Relaxed surfaces of CoIrAl6 (P-6m2)

Miller indices refer to the conventional cell with roughly a = 4.2 Å, c = 7.6 Å. A slab's termination, or an adsorbate's site, needn't be the most stable one. Unless it was free, the lattice is the bulk crystal's, which may come from another functional.

A (10-10) slab (18 Al, 3 Co and 3 Ir atoms), relaxed in r2SCAN with the first 10 atoms held:
24
Lattice="4.2019 0 0 0 7.6362 0 0 0 25.2369" pbc="T T F"
Al 2.101 0 10.799
Al 2.101 3.818 10.799
Co 0 0 12.012
Al 0 2.459 12.012
Al 0 5.177 12.012
Al 2.101 1.271 13.225
Ir 2.101 3.818 13.225
Al 2.101 6.365 13.225
Al 0 0 14.438
Al 0 3.818 14.438
Al 0 0 7.303
Al 2.101 2.458 8.398
Al 2.101 5.178 8.398
Co 2.101 0 8.455
Al 0 1.29 9.605
Ir 0 3.818 9.551
Al 0 6.347 9.605
Co 2.101 0 15.549
Al 2.101 2.448 15.671
Al 2.101 5.188 15.671
Al 0 1.263 16.825
Al 0 6.374 16.825
Ir 0 3.818 16.87
Al 2.101 3.818 18.071

A (10-10) slab (18 Al, 3 Co and 3 Ir atoms), relaxed in r2SCAN with the first 8 atoms held:
24
Lattice="4.2019 0 0 0 7.6362 0 0 0 24.0239" pbc="T T F"
Co 0 0 10.799
Al 0 2.459 10.799
Al 0 5.177 10.799
Al 2.101 1.271 12.012
Ir 2.101 3.818 12.012
Al 2.101 6.365 12.012
Al 0 0 13.225
Al 0 3.818 13.225
Al 2.101 2.486 7.27
Al 2.101 5.15 7.27
Co 2.101 0 7.433
Al 0 1.251 8.222
Al 0 6.385 8.222
Ir 0 3.818 8.382
Al 2.101 0 9.642
Al 2.101 3.818 9.598
Co 2.101 0 14.365
Al 2.101 2.464 14.454
Al 2.101 5.172 14.454
Ir 0 3.818 15.633
Al 0 1.291 15.678
Al 0 6.345 15.678
Al 2.101 0 16.897
Al 2.101 3.818 16.91

A (0001) slab (12 Al, 2 Co and 2 Ir atoms), relaxed in r2SCAN with the first 6 atoms held:
16
Lattice="4.2019 0 0 -2.101 3.639 0 0 0 28.4043" pbc="T T F"
Al 0 0 12.249
Ir 2.101 1.213 12.249
Al 0 2.426 13.608
Al 2.101 1.213 14.796
Al 0 0 16.067
Co 0 2.426 16.067
Al 2.101 1.213 7.174
Al 0 0 8.275
Co 0 2.426 8.475
Al 2.101 1.213 9.682
Al 0 2.426 10.875
Al 2.101 1.213 17.351
Al 0 2.426 18.483
Ir 2.101 1.213 19.874
Al 0 0 20.026
Al 0 2.426 21.056

A (11-20) slab (30 Al, 5 Co and 5 Ir atoms), relaxed in r2SCAN:
40
Lattice="7.278 0 0 0 7.6362 0 0 0 22.7239" pbc="T T F"
Al 7.212 3.818 6.944
Al 0.085 0 7.133
Al 4.782 1.277 7.076
Al 2.41 2.469 7.067
Al 2.41 5.167 7.067
Al 4.782 6.359 7.076
Ir 4.759 3.818 7.257
Co 2.485 0 7.394
Al 1.254 1.278 9.226
Al 6.064 2.458 9.159
Al 6.064 5.179 9.159
Al 1.254 6.358 9.226
Al 3.744 0 9.311
Co 6.164 0 9.332
Ir 1.112 3.818 9.263
Al 3.552 3.818 9.269
Al 0.102 0 11.362
Co 2.504 0 11.362
Al 4.942 1.287 11.362
Al 2.408 2.446 11.362
Ir 4.777 3.818 11.362
Al 7.206 3.818 11.362
Al 2.408 5.191 11.362
Al 4.942 6.35 11.362
Al 3.744 0 13.413
Co 6.164 0 13.392
Al 1.254 1.278 13.498
Ir 1.112 3.818 13.461
Al 3.552 3.818 13.455
Al 1.254 6.358 13.498
Al 6.064 2.458 13.564
Al 6.064 5.179 13.564
Co 2.485 0 15.33
Ir 4.759 3.818 15.467
Al 0.085 0 15.59
Al 4.782 1.277 15.648
Al 4.782 6.359 15.648
Al 2.41 2.469 15.657
Al 2.41 5.167 15.657
Al 7.212 3.818 15.78

A (10-11) slab (48 Al, 8 Co and 8 Ir atoms), relaxed in r2SCAN with the first 24 atoms held:
64
Lattice="8.4039 0 0 2.101 8.4589 0 0 0 27.4601" pbc="T T F"
Ir 2.101 0.838 11.541
Ir 6.303 0.838 11.541
Co 4.202 4.806 12.088
Co 8.404 4.806 12.088
Al 4.202 0.316 12.636
Al 8.404 0.316 12.636
Al 2.101 3.137 12.637
Al 6.303 3.137 12.637
Al 4.202 7.026 13.146
Al 8.404 7.026 13.146
Al 2.101 5.432 13.73
Al 6.303 5.432 13.73
Al 2.101 1.021 14.316
Al 6.303 1.021 14.316
Al 4.202 3.762 14.278
Al 8.404 3.762 14.278
Ir 2.101 7.731 14.826
Ir 6.303 7.731 14.826
Co 2.101 3.241 15.373
Co 6.303 3.241 15.373
Al 4.202 1.571 15.922
Al 8.404 1.571 15.922
Al 4.202 7.209 15.921
Al 8.404 7.209 15.921
Al 8.406 0.015 7.423
Al 4.198 6.812 7.781
Al 8.403 6.82 7.774
Al 2.078 3.897 7.957
Al 6.327 3.888 7.995
Al 6.299 8.402 8.149
Ir 8.41 2.353 8.404
Ir 4.197 2.468 8.381
Co 2.091 6.251 8.825
Co 6.308 6.136 8.853
Al 2.137 1.425 9.094
Al 6.268 1.415 9.083
Al 4.158 4.725 9.385
Al 8.442 4.723 9.353
Al 2.102 8.418 10.012
Al 4.541 7.085 10.427
Al 8.078 7.081 10.424
Al 4.203 2.404 10.873
Al 8.407 2.562 10.92
Al 6.305 5.158 10.98
Al 2.097 5.402 11.003
Al 6.306 5.506 16.434
Al 2.099 5.45 16.487
Al 4.253 3.897 16.987
Al 8.355 3.886 16.981
Al 6.302 2.185 17.405
Al 2.106 2.42 17.699
Al 2.096 7.872 17.663
Al 6.307 7.852 17.731
Ir 4.207 6.221 18.145
Ir 8.396 6.185 18.145
Co 4.279 1.706 18.472
Co 8.334 1.701 18.459
Al 2.087 0.246 19.028
Al 6.316 0.137 19.088
Al 6.297 5.386 19.244
Al 2.104 5.669 19.354
Al 3.957 3.832 19.612
Al 8.643 3.829 19.603
Al 6.302 2.61 19.944

A (21-30) slab (48 Al, 8 Co and 8 Ir atoms), relaxed in r2SCAN with the first 24 atoms held:
64
Lattice="7.6362 0 0 0 11.1173 0 0 0 25.3232" pbc="T T F"
Al 1.271 3.176 10.828
Ir 3.818 3.176 10.828
Al 6.365 3.176 10.828
Al 0 0.794 11.286
Al 3.818 0.794 11.286
Co 0 9.529 11.745
Al 2.459 9.529 11.745
Al 5.177 9.529 11.745
Al 1.271 7.147 12.203
Ir 3.818 7.147 12.203
Al 6.365 7.147 12.203
Al 0 4.765 12.662
Al 3.818 4.765 12.662
Co 0 2.382 13.12
Al 2.459 2.382 13.12
Al 5.177 2.382 13.12
Al 1.271 0 13.579
Ir 3.818 0 13.579
Al 6.365 0 13.579
Al 0 8.735 14.037
Al 3.818 8.735 14.037
Co 0 6.353 14.495
Al 2.459 6.353 14.495
Al 5.177 6.353 14.495
Al 0 11.043 7.279
Al 2.461 8.767 7.67
Al 5.175 8.767 7.67
Co 0 8.736 7.876
Al 1.285 6.421 7.965
Al 6.351 6.421 7.965
Ir 3.818 6.415 8.182
Al 3.818 3.968 8.333
Al 0 3.94 8.541
Al 2.445 1.533 8.912
Al 5.191 1.533 8.912
Co 0 1.575 9.082
Ir 3.818 10.368 9.426
Al 1.271 10.291 9.487
Al 6.365 10.291 9.487
Al 3.818 7.976 9.934
Al 0 7.87 9.962
Al 2.459 5.546 10.283
Al 5.178 5.546 10.283
Co 0 5.517 10.476
Ir 3.818 4.039 14.919
Al 1.276 3.964 14.984
Al 6.36 3.964 14.984
Al 0 1.568 15.337
Al 3.818 1.656 15.391
Co 0 10.321 15.783
Al 2.468 10.361 15.902
Al 5.168 10.361 15.902
Ir 3.818 7.998 16.334
Al 1.281 8.005 16.352
Al 6.356 8.005 16.352
Al 0 5.488 16.848
Al 3.818 5.621 16.929
Co 0 3.133 17.002
Al 2.458 3.208 17.339
Al 5.178 3.208 17.339
Al 1.275 0.876 17.627
Ir 3.818 0.873 17.587
Al 6.361 0.876 17.627
Al 3.818 9.62 18.198

A (11-26) slab (60 Al, 10 Co and 10 Ir atoms), relaxed in r2SCAN:
80
Lattice="7.278 0 0 0 14.7383 0 0 0 24.2648" pbc="T T F"
Al 2.604 1.456 6.978
Al 0.999 8.772 7.061
Al 1.578 13.482 7.159
Al 3.825 4.028 7.272
Al 2.092 6.293 7.342
Al 7.163 11.242 7.383
Ir 1.402 3.789 7.455
Co 2.234 11.022 7.519
Al 0.035 1.79 7.907
Al 3.538 9.069 8.088
Al 6.126 14.078 8.137
Al 4.829 6.707 8.223
Al 4.631 11.506 8.2
Al 6.287 4.308 8.325
Ir 4.877 2.003 8.352
Co 6.016 9.269 8.437
Al 3.645 0.085 9.151
Al 7.271 7.438 9.286
Al 2.418 2.619 9.442
Al 1.234 9.881 9.428
Al 2.386 12.362 9.41
Ir 1.215 0.165 9.471
Al 1.277 5.056 9.531
Co 2.399 7.452 9.598
Al 6.069 0.908 10.441
Al 4.852 8.191 10.42
Al 6.029 10.618 10.382
Ir 4.835 13.096 10.432
Al 4.887 3.32 10.455
Co 6.068 5.703 10.519
Al 7.258 13.105 10.468
Al 3.667 5.736 10.559
Al 1.177 1.554 11.563
Co 2.421 3.928 11.615
Al 0 3.984 11.645
Al 2.478 8.841 11.551
Ir 1.205 11.317 11.605
Al 3.635 11.361 11.625
Al 2.409 13.879 11.641
Al 1.23 6.45 11.65
Al 3.639 2.132 12.62
Al 6.048 6.976 12.624
Al 7.274 9.493 12.64
Al 4.869 14.405 12.615
Co 6.059 2.188 12.65
Al 4.816 4.562 12.701
Ir 4.844 9.537 12.66
Al 6.117 12.013 12.713
Al 0.028 0.38 13.705
Co 2.429 0.413 13.746
Al 1.248 2.796 13.81
Al 2.43 5.207 13.824
Al 3.619 7.75 13.797
Ir 1.196 7.758 13.833
Al 1.213 12.663 13.845
Al 2.39 10.236 13.882
Al 4.916 1.06 14.734
Co 6.038 13.402 14.667
Al 6.057 3.497 14.823
Ir 4.854 5.951 14.794
Al 4.873 10.973 14.837
Al 6.025 8.492 14.855
Al 3.632 13.417 14.979
Al 0.006 6.031 15.113
Co 2.377 11.585 15.828
Al 2.648 1.808 15.94
Ir 1.238 4.112 15.913
Al 1.19 14.147 16.042
Al 2.487 6.776 16.128
Al 0.992 9.348 16.065
Al 7.177 11.785 16.177
Al 3.674 4.325 16.357
Co 5.873 9.832 16.746
Ir 5.041 2.327 16.81
Al 3.524 9.613 16.882
Al 5.731 14.561 16.923
Al 0.186 2.087 16.993
Al 5.216 7.373 17.106
Al 4.638 12.082 17.204
Al 6.243 4.66 17.287
